Relaxed structures from a DFT study of Ta on Ru's site at the prismatic ⟨a⟩ edge dislocation in Ru (P63/mmc)

They can include metastable forms and reference structures, such as a clean host or a free molecule. Learned potentials proposed many of the starting structures, and made any amorphous part.

The defect in the dipole's cell (Ru647Ta), relaxed in PBEsol with the first 426 atoms held:
648
Lattice="36.5623 0 0 1.2785 27.9945 0 0 0 8.4954" pbc="T T T"
Ru 19.19 1.385 0.001
Ru 16.396 1.511 0.001
Ru 13.59 1.647 0.001
Ru 35.95 1.571 0.001
Ru 2.203 1.706 0.001
Ru 5.069 1.844 0.001
Ru 10.767 1.772 0.001
Ru 7.897 1.909 0.001
Ru 20.654 3.629 0.001
Ru 23.401 3.554 0.001
Ru 17.89 3.741 0.001
Ru 31.65 3.666 0.001
Ru 34.426 3.784 0.001
Ru 0.657 3.914 0.001
Ru 15.121 3.865 0.001
Ru 12.313 3.998 0.001
Ru 3.474 4.056 0.001
Ru 9.509 4.143 0.001
Ru 6.395 4.243 0.001
Ru 22.066 5.915 0.001
Ru 24.777 5.869 0.001
Ru 27.488 5.876 0.001
Ru 30.207 5.932 0.001
Ru 19.352 6 0.001
Ru 32.933 6.026 0.001
Ru 16.627 6.112 0.001
Ru 35.669 6.143 0.001
Ru 13.882 6.231 0.001
Ru 1.887 6.271 0.001
Ru 4.671 6.44 0
Ru 8.126 6.424 0.002
Ru 11.076 6.373 0.001
Ru 23.445 8.224 0.001
Ru 26.122 8.202 0.002
Ru 28.802 8.229 0.001
Ru 20.774 8.295 0.001
Ru 31.477 8.304 0.001
Ru 18.115 8.397 0.001
Ru 34.137 8.417 0.001
Ru 15.479 8.521 0.001
Ru 36.764 8.554 0.001
Ru 2.775 8.739 0.001
Ru 12.884 8.674 0.001
Ru 5.314 8.927 0
Ru 10.343 8.872 0.001
Ru 7.816 8.973 0
Ru 24.787 10.545 0.002
Ru 27.44 10.544 0.001
Ru 22.142 10.601 0.001
Ru 30.089 10.6 0.002
Ru 19.509 10.702 0.001
Ru 32.725 10.705 0.001
Ru 16.89 10.828 0.001
Ru 35.343 10.842 0.001
Ru 1.378 11.002 0.001
Ru 14.286 10.968 0.001
Ru 11.699 11.111 0
Ru 3.963 11.15 0
Ru 9.12 11.232 0
Ru 6.54 11.268 0
Ru 20.863 13.015 0.002
Ru 18.256 13.143 0.001
Ru 15.657 13.281 0.001
Ru 36.562 13.297 0.001
Ru 2.6 13.446 0.001
Ru 13.059 13.422 0.001
Ru 10.453 13.534 0
Ru 5.211 13.555 0
Ru 7.834 13.588 0
Ru 19.609 15.453 0.001
Ru 17.01 15.596 0.001
Ru 1.245 15.732 0.001
Ru 14.404 15.726 0.001
Ru 3.868 15.844 0.001
Ru 11.784 15.834 0.001
Ru 6.508 15.903 0
Ru 9.151 15.898 0
Ru 18.384 17.911 0.001
Ru 15.769 18.034 0.001
Ru 2.503 18.141 0.001
Ru 13.133 18.141 0.001
Ru 5.159 18.216 0.001
Ru 7.822 18.243 0
Ru 10.483 18.217 0.001
Ru 17.189 20.329 0.001
Ru 14.523 20.439 0.001
Ru 3.776 20.514 0.001
Ru 11.845 20.524 0.001
Ru 6.469 20.566 0.001
Ru 9.158 20.57 0.001
Ru 15.982 22.708 0.001
Ru 13.249 22.813 0.001
Ru 5.077 22.868 0.001
Ru 7.804 22.904 0.001
Ru 10.526 22.884 0.001
Ru 17.467 24.945 0.001
Ru 3.651 25.136 0.001
Ru 14.694 25.067 0.001
Ru 6.417 25.216 0.001
Ru 9.171 25.229 0.001
Ru 11.925 25.176 0.001
Ru 18.981 27.157 0.001
Ru 16.175 27.292 0.001
Ru 2.173 27.36 0.001
Ru 13.38 27.418 0.001
Ru 4.981 27.483 0.001
Ru 10.567 27.534 0.001
Ru 7.786 27.562 0.001
Ru 17.763 0.703 2.125
Ru 14.957 0.839 2.125
Ru 0.827 0.902 2.125
Ru 3.659 1.037 2.125
Ru 12.157 0.965 2.125
Ru 6.496 1.134 2.125
Ru 9.307 1.102 2.125
Ru 22.014 2.82 2.125
Ru 19.245 2.928 2.125
Ru 16.472 3.05 2.125
Ru 33.07 2.978 2.125
Ru 35.86 3.106 2.125
Ru 2.108 3.243 2.125
Ru 13.678 3.187 2.125
Ru 10.872 3.315 2.124
Ru 4.968 3.399 2.125
Ru 7.934 3.515 2.124
Ru 23.413 5.112 2.125
Ru 26.134 5.093 2.125
Ru 28.861 5.13 2.125
Ru 20.689 5.183 2.125
Ru 31.595 5.213 2.125
Ru 17.957 5.288 2.125
Ru 34.339 5.323 2.125
Ru 0.541 5.446 2.125
Ru 15.217 5.404 2.125
Ru 12.43 5.527 2.125
Ru 3.346 5.568 2.125
Ru 6.318 5.638 2.125
Ru 9.603 5.611 2.124
Ru 24.779 7.427 2.125
Ru 27.469 7.432 2.125
Ru 22.092 7.472 2.125
Ru 30.161 7.484 2.125
Ru 19.414 7.556 2.125
Ru 32.845 7.577 2.125
Ru 16.748 7.666 2.125
Ru 35.508 7.695 2.125
Ru 1.57 7.84 2.125
Ru 14.112 7.795 2.125
Ru 4.108 8.04 2.125
Ru 6.596 8.019 2.122
Ru 11.534 7.96 2.124
Ru 9.025 8.075 2.125
Ru 23.453 9.779 2.125
Ru 26.115 9.755 2.125
Ru 28.778 9.782 2.125
Ru 20.803 9.855 2.125
Ru 31.433 9.858 2.125
Ru 18.169 9.961 2.125
Ru 34.069 9.974 2.125
Ru 15.552 10.085 2.125
Ru 36.681 10.11 2.125
Ru 12.957 10.219 2.124
Ru 2.706 10.267 2.124
Ru 5.28 10.43 2.124
Ru 10.38 10.374 2.124
Ru 7.823 10.495 2.124
Ru 22.152 12.162 2.125
Ru 19.533 12.269 2.125
Ru 16.926 12.399 2.125
Ru 35.298 12.409 2.125
Ru 14.328 12.541 2.125
Ru 1.331 12.571 2.125
Ru 3.927 12.704 2.124
Ru 11.735 12.678 2.124
Ru 6.529 12.803 2.124
Ru 9.135 12.777 2.124
Ru 20.877 14.573 2.125
Ru 18.28 14.714 2.125
Ru 15.679 14.852 2.125
Ru 2.579 14.997 2.124
Ru 13.073 14.981 2.124
Ru 5.198 15.096 2.124
Ru 7.83 15.126 2.124
Ru 10.457 15.081 2.124
Ru 17.046 17.167 2.125
Ru 14.427 17.294 2.125
Ru 3.847 17.399 2.124
Ru 11.796 17.395 2.124
Ru 6.497 17.454 2.124
Ru 9.149 17.451 2.124
Ru 18.457 19.474 2.125
Ru 15.822 19.598 2.125
Ru 13.163 19.7 2.124
Ru 5.136 19.769 2.124
Ru 7.815 19.795 2.124
Ru 10.493 19.772 2.124
Ru 17.312 21.883 2.125
Ru 14.585 21.995 2.125
Ru 3.73 22.066 2.125
Ru 6.45 22.121 2.124
Ru 9.16 22.127 2.124
Ru 11.872 22.081 2.124
Ru 16.049 24.255 2.125
Ru 5.052 24.422 2.124
Ru 10.537 24.442 2.125
Ru 13.284 24.367 2.125
Ru 7.796 24.463 2.124
Ru 17.544 26.485 2.125
Ru 14.748 26.611 2.125
Ru 3.606 26.682 2.125
Ru 11.949 26.733 2.125
Ru 6.4 26.777 2.125
Ru 9.174 26.795 2.124
Ru 19.19 1.385 4.249
Ru 16.396 1.511 4.249
Ru 13.59 1.647 4.249
Ru 35.95 1.571 4.249
Ru 2.203 1.706 4.249
Ru 5.069 1.844 4.248
Ru 10.767 1.772 4.249
Ru 7.897 1.909 4.248
Ru 20.654 3.629 4.249
Ru 23.401 3.554 4.249
Ru 17.89 3.741 4.249
Ru 31.65 3.666 4.249
Ru 34.426 3.784 4.249
Ru 0.657 3.914 4.249
Ru 15.121 3.864 4.249
Ru 12.313 3.998 4.249
Ru 3.474 4.056 4.248
Ru 9.509 4.143 4.249
Ru 6.395 4.243 4.249
Ru 22.066 5.915 4.249
Ru 24.777 5.869 4.249
Ru 27.488 5.876 4.249
Ru 30.207 5.932 4.249
Ru 19.352 6 4.249
Ru 32.933 6.026 4.249
Ru 16.627 6.112 4.249
Ru 35.669 6.143 4.249
Ru 13.882 6.231 4.248
Ru 1.887 6.271 4.248
Ru 4.671 6.439 4.248
Ru 8.126 6.424 4.25
Ru 11.076 6.373 4.249
Ru 23.445 8.224 4.249
Ru 26.122 8.202 4.249
Ru 28.802 8.229 4.249
Ru 20.774 8.295 4.249
Ru 31.477 8.304 4.249
Ru 18.115 8.397 4.249
Ru 34.137 8.417 4.249
Ru 15.479 8.521 4.249
Ru 36.764 8.554 4.249
Ru 2.775 8.739 4.248
Ru 12.884 8.674 4.248
Ru 5.314 8.927 4.248
Ru 10.343 8.872 4.249
Ru 7.816 8.973 4.247
Ru 24.787 10.545 4.249
Ru 27.44 10.544 4.249
Ru 22.142 10.601 4.249
Ru 30.089 10.6 4.249
Ru 19.509 10.702 4.249
Ru 32.725 10.705 4.249
Ru 16.89 10.828 4.249
Ru 35.343 10.842 4.249
Ru 1.378 11.002 4.248
Ru 14.286 10.968 4.249
Ru 11.699 11.111 4.248
Ru 3.963 11.15 4.248
Ru 9.12 11.232 4.248
Ru 6.54 11.268 4.248
Ru 20.863 13.015 4.249
Ru 18.256 13.143 4.249
Ru 15.657 13.281 4.249
Ru 36.562 13.297 4.249
Ru 2.6 13.446 4.248
Ru 13.059 13.422 4.248
Ru 10.453 13.534 4.248
Ru 5.211 13.555 4.248
Ru 7.834 13.588 4.248
Ru 19.609 15.453 4.249
Ru 17.01 15.596 4.249
Ru 1.245 15.732 4.248
Ru 14.404 15.726 4.248
Ru 3.868 15.844 4.248
Ru 11.784 15.834 4.248
Ru 6.508 15.903 4.248
Ru 9.151 15.898 4.248
Ru 18.384 17.911 4.249
Ru 15.769 18.034 4.249
Ru 2.503 18.141 4.248
Ru 13.133 18.141 4.248
Ru 5.159 18.216 4.248
Ru 7.822 18.243 4.248
Ru 10.483 18.217 4.248
Ru 17.189 20.329 4.249
Ru 14.523 20.439 4.248
Ru 3.776 20.514 4.248
Ru 11.845 20.524 4.248
Ru 6.469 20.566 4.248
Ru 9.158 20.57 4.248
Ru 15.982 22.708 4.249
Ru 13.249 22.813 4.248
Ru 5.077 22.868 4.248
Ru 7.804 22.904 4.248
Ru 10.526 22.884 4.248
Ru 17.467 24.945 4.249
Ru 3.651 25.136 4.249
Ru 14.694 25.067 4.249
Ru 6.417 25.216 4.248
Ru 9.171 25.229 4.248
Ru 11.925 25.176 4.248
Ru 18.981 27.157 4.249
Ru 16.175 27.292 4.249
Ru 2.173 27.36 4.249
Ru 13.38 27.418 4.249
Ru 4.981 27.483 4.249
Ru 10.567 27.534 4.248
Ru 7.786 27.562 4.248
Ru 17.763 0.703 6.373
Ru 14.957 0.839 6.372
Ru 0.827 0.902 6.372
Ru 3.659 1.037 6.372
Ru 12.157 0.965 6.373
Ru 6.496 1.134 6.372
Ru 9.307 1.102 6.372
Ru 22.014 2.82 6.373
Ru 19.245 2.928 6.373
Ru 16.472 3.05 6.373
Ru 33.07 2.978 6.373
Ru 35.86 3.106 6.372
Ru 2.108 3.243 6.372
Ru 13.678 3.187 6.373
Ru 10.872 3.315 6.372
Ru 4.968 3.399 6.372
Ru 7.934 3.515 6.372
Ru 23.413 5.112 6.373
Ru 26.134 5.093 6.373
Ru 28.861 5.13 6.373
Ru 20.689 5.183 6.373
Ru 31.595 5.213 6.373
Ru 17.957 5.288 6.373
Ru 34.339 5.323 6.372
Ru 0.541 5.446 6.372
Ru 15.217 5.404 6.373
Ru 12.43 5.527 6.373
Ru 3.346 5.568 6.373
Ru 6.318 5.638 6.373
Ru 9.602 5.611 6.372
Ru 24.779 7.427 6.373
Ru 27.469 7.432 6.373
Ru 22.092 7.472 6.373
Ru 30.161 7.484 6.373
Ru 19.414 7.556 6.373
Ru 32.845 7.577 6.372
Ru 16.748 7.666 6.373
Ru 35.508 7.695 6.373
Ru 1.57 7.84 6.373
Ru 14.112 7.795 6.372
Ru 4.108 8.04 6.372
Ru 6.596 8.019 6.37
Ru 11.534 7.96 6.372
Ru 9.025 8.075 6.372
Ru 23.453 9.779 6.373
Ru 26.115 9.755 6.373
Ru 28.778 9.782 6.373
Ru 20.803 9.855 6.373
Ru 31.433 9.858 6.373
Ru 18.169 9.961 6.373
Ru 34.069 9.974 6.373
Ru 15.552 10.085 6.372
Ru 36.681 10.11 6.372
Ru 12.957 10.219 6.372
Ru 2.706 10.267 6.372
Ru 5.28 10.43 6.371
Ru 10.38 10.374 6.372
Ru 7.823 10.495 6.371
Ru 22.152 12.162 6.373
Ru 19.533 12.269 6.373
Ru 16.926 12.399 6.372
Ru 35.298 12.409 6.372
Ru 14.328 12.541 6.372
Ru 1.331 12.571 6.372
Ru 3.927 12.704 6.372
Ru 11.735 12.678 6.372
Ru 6.529 12.803 6.371
Ru 9.135 12.777 6.371
Ru 20.877 14.573 6.373
Ru 18.28 14.714 6.372
Ru 15.679 14.852 6.372
Ru 2.579 14.997 6.372
Ru 13.073 14.981 6.372
Ru 5.198 15.096 6.371
Ru 7.83 15.126 6.372
Ru 10.457 15.081 6.371
Ru 17.046 17.167 6.372
Ru 14.427 17.294 6.372
Ru 3.847 17.399 6.372
Ru 11.796 17.395 6.372
Ru 6.497 17.454 6.372
Ru 9.149 17.451 6.372
Ru 18.457 19.474 6.373
Ru 15.822 19.598 6.372
Ru 13.163 19.7 6.372
Ru 5.136 19.769 6.372
Ru 7.815 19.795 6.372
Ru 10.493 19.772 6.372
Ru 17.312 21.883 6.372
Ru 14.585 21.995 6.372
Ru 3.73 22.066 6.372
Ru 6.45 22.121 6.372
Ru 9.16 22.127 6.372
Ru 11.872 22.081 6.372
Ru 16.049 24.255 6.372
Ru 5.052 24.422 6.372
Ru 10.537 24.442 6.372
Ru 13.284 24.367 6.372
Ru 7.796 24.463 6.372
Ru 17.544 26.485 6.372
Ru 14.748 26.611 6.372
Ru 3.606 26.682 6.372
Ru 11.949 26.733 6.372
Ru 6.4 26.777 6.372
Ru 9.174 26.795 6.372
Ru 24.764 1.205 0.001
Ru 27.535 1.218 0.001
Ru 21.978 1.274 0.001
Ru 30.326 1.306 0.001
Ru 33.132 1.437 0.002
Ru 26.143 3.535 0.001
Ru 28.888 3.573 0.002
Ru 23.479 12.917 0.002
Ru 26.105 12.871 0.002
Ru 28.739 12.896 0.001
Ru 31.359 12.996 0.001
Ru 33.966 13.136 0.001
Ru 24.804 15.224 0.001
Ru 27.411 15.186 0.002
Ru 22.203 15.319 0.001
Ru 30.014 15.282 0.001
Ru 32.612 15.42 0.001
Ru 35.203 15.586 0.001
Ru 26.128 17.505 0.002
Ru 28.671 17.547 0.001
Ru 23.564 17.631 0
Ru 31.241 17.713 0.004
Ru 20.986 17.778 0.002
Ru 33.826 17.881 0.001
Ru 36.434 18.024 0.002
Ru 24.932 19.895 -0.001
Ru 27.379 19.999 0.043
Ru 22.419 20.05 0.003
Ru 32.379 20.148 0.001
Ru 19.829 20.2 0.001
Ru 1.094 20.422 0.001
Ru 24.326 22.385 0.001
Ru 21.49 22.473 0.002
Ru 33.39 22.549 -0.001
Ru 18.72 22.59 0.001
Ru 36.164 22.675 0.001
Ru 2.342 22.786 0.001
Ru 28.934 24.536 0.016
Ru 23.064 24.685 0.004
Ru 20.247 24.814 0
Ru 34.636 24.887 0.003
Ru 37.429 25.022 0.001
Ru 27.439 26.862 0.003
Ru 30.256 26.944 0.002
Ru 21.773 27.034 0.001
Ru 33.11 27.089 0.001
Ru 35.918 27.227 0.001
Ru 26.154 0.437 2.125
Ru 23.357 0.478 2.125
Ru 28.942 0.504 2.125
Ru 20.554 0.582 2.125
Ru 31.76 0.629 2.125
Ru 34.574 0.769 2.125
Ru 24.769 2.77 2.125
Ru 27.523 2.782 2.125
Ru 30.287 2.857 2.125
Ru 24.785 12.098 2.125
Ru 27.429 12.093 2.125
Ru 30.07 12.151 2.125
Ru 32.693 12.263 2.125
Ru 26.104 14.41 2.125
Ru 28.729 14.434 2.126
Ru 23.485 14.464 2.125
Ru 31.341 14.543 2.125
Ru 33.941 14.696 2.125
Ru 36.537 14.857 2.125
Ru 27.407 16.72 2.126
Ru 24.825 16.772 2.126
Ru 29.988 16.822 2.126
Ru 22.244 16.888 2.125
Ru 19.654 17.03 2.125
Ru 32.569 16.992 2.125
Ru 35.163 17.148 2.125
Ru 1.214 17.294 2.125
Ru 26.145 19.009 2.126
Ru 28.668 19.045 2.126
Ru 23.611 19.14 2.125
Ru 31.18 19.245 2.125
Ru 21.061 19.325 2.125
Ru 33.746 19.437 2.125
Ru 36.368 19.582 2.125
Ru 2.461 19.694 2.125
Ru 25.705 21.527 2.123
Ru 22.847 21.644 2.125
Ta 29 21.642 2.126
Ru 32.102 21.684 2.126
Ru 20.049 21.762 2.125
Ru 34.827 21.859 2.125
Ru 1.005 21.971 2.125
Ru 27.35 23.808 2.124
Ru 24.437 23.872 2.125
Ru 30.477 23.909 2.125
Ru 21.605 24.003 2.125
Ru 18.816 24.13 2.125
Ru 33.259 24.081 2.125
Ru 36.078 24.213 2.125
Ru 2.286 24.333 2.125
Ru 25.989 26.136 2.125
Ru 28.863 26.127 2.125
Ru 23.158 26.236 2.125
Ru 31.72 26.286 2.125
Ru 20.341 26.351 2.125
Ru 34.551 26.424 2.125
Ru 37.359 26.559 2.125
Ru 24.764 1.205 4.25
Ru 27.535 1.218 4.249
Ru 21.978 1.274 4.249
Ru 30.326 1.306 4.249
Ru 33.132 1.437 4.248
Ru 26.143 3.535 4.249
Ru 28.888 3.573 4.249
Ru 23.479 12.917 4.249
Ru 26.105 12.871 4.249
Ru 28.739 12.896 4.25
Ru 31.359 12.995 4.249
Ru 33.965 13.136 4.248
Ru 24.804 15.224 4.25
Ru 27.411 15.186 4.25
Ru 22.203 15.319 4.249
Ru 32.612 15.42 4.249
Ru 35.203 15.586 4.249
Ru 26.128 17.505 4.25
Ru 31.241 17.713 4.247
Ru 20.986 17.778 4.249
Ru 33.826 17.881 4.248
Ru 36.434 18.024 4.248
Ru 27.379 19.998 4.21
Ru 22.419 20.05 4.247
Ru 32.379 20.148 4.248
Ru 19.829 20.2 4.249
Ru 1.094 20.422 4.249
Ru 24.327 22.385 4.249
Ru 21.49 22.473 4.248
Ru 18.72 22.59 4.249
Ru 36.164 22.675 4.249
Ru 2.342 22.786 4.249
Ru 28.933 24.535 4.234
Ru 23.063 24.685 4.246
Ru 20.248 24.814 4.249
Ru 34.636 24.887 4.248
Ru 37.429 25.022 4.25
Ru 27.438 26.862 4.247
Ru 30.257 26.944 4.249
Ru 21.773 27.034 4.248
Ru 33.11 27.089 4.25
Ru 35.918 27.227 4.25
Ru 30.014 15.282 4.25
Ru 28.671 17.547 4.252
Ru 23.564 17.631 4.25
Ru 24.932 19.895 4.252
Ru 29.849 19.942 4.292
Ru 34.998 20.302 4.251
Ru 27.401 22.398 4.277
Ru 30.608 22.396 4.261
Ru 33.39 22.549 4.251
Ru 25.906 24.555 4.264
Ru 31.816 24.75 4.253
Ru 24.598 26.925 4.253
Ru 26.154 0.435 6.373
Ru 23.356 0.481 6.373
Ru 28.945 0.505 6.373
Ru 20.554 0.582 6.373
Ru 31.762 0.633 6.373
Ru 34.574 0.77 6.373
Ru 24.77 2.77 6.373
Ru 27.523 2.782 6.373
Ru 30.287 2.857 6.373
Ru 24.785 12.099 6.373
Ru 27.428 12.093 6.373
Ru 30.069 12.151 6.373
Ru 32.693 12.263 6.373
Ru 26.103 14.407 6.373
Ru 28.729 14.437 6.373
Ru 23.484 14.463 6.373
Ru 31.341 14.545 6.373
Ru 33.941 14.694 6.373
Ru 36.538 14.857 6.373
Ru 27.403 16.719 6.373
Ru 24.826 16.772 6.373
Ru 29.985 16.834 6.373
Ru 22.244 16.888 6.373
Ru 19.654 17.03 6.373
Ru 32.568 16.986 6.373
Ru 35.163 17.151 6.373
Ru 1.214 17.293 6.372
Ru 26.148 19.013 6.373
Ru 23.609 19.14 6.373
Ru 28.623 19.061 6.373
Ru 31.189 19.232 6.373
Ru 21.063 19.327 6.373
Ru 33.746 19.437 6.373
Ru 36.369 19.58 6.373
Ru 2.463 19.694 6.372
Ru 25.693 21.53 6.371
Ru 22.851 21.643 6.372
Ru 29.214 21.565 6.373
Ru 32.067 21.7 6.373
Ru 20.047 21.763 6.373
Ru 34.829 21.857 6.373
Ru 1.006 21.972 6.372
Ru 27.451 23.796 6.373
Ru 24.408 23.87 6.372
Ru 30.449 23.926 6.373
Ru 21.612 24.003 6.373
Ru 18.814 24.13 6.372
Ru 33.269 24.081 6.373
Ru 36.073 24.214 6.373
Ru 2.288 24.333 6.372
Ru 26.01 26.129 6.373
Ru 28.861 26.127 6.373
Ru 23.156 26.232 6.373
Ru 31.718 26.287 6.373
Ru 20.342 26.352 6.372
Ru 34.547 26.422 6.373
Ru 37.36 26.559 6.373
Ru 29.85 19.942 8.454
Ru 34.998 20.302 8.494
Ru 27.403 22.399 8.469
Ru 30.609 22.397 8.484
Ru 25.904 24.555 8.483
Ru 31.816 24.75 8.493
Ru 24.598 26.926 8.492
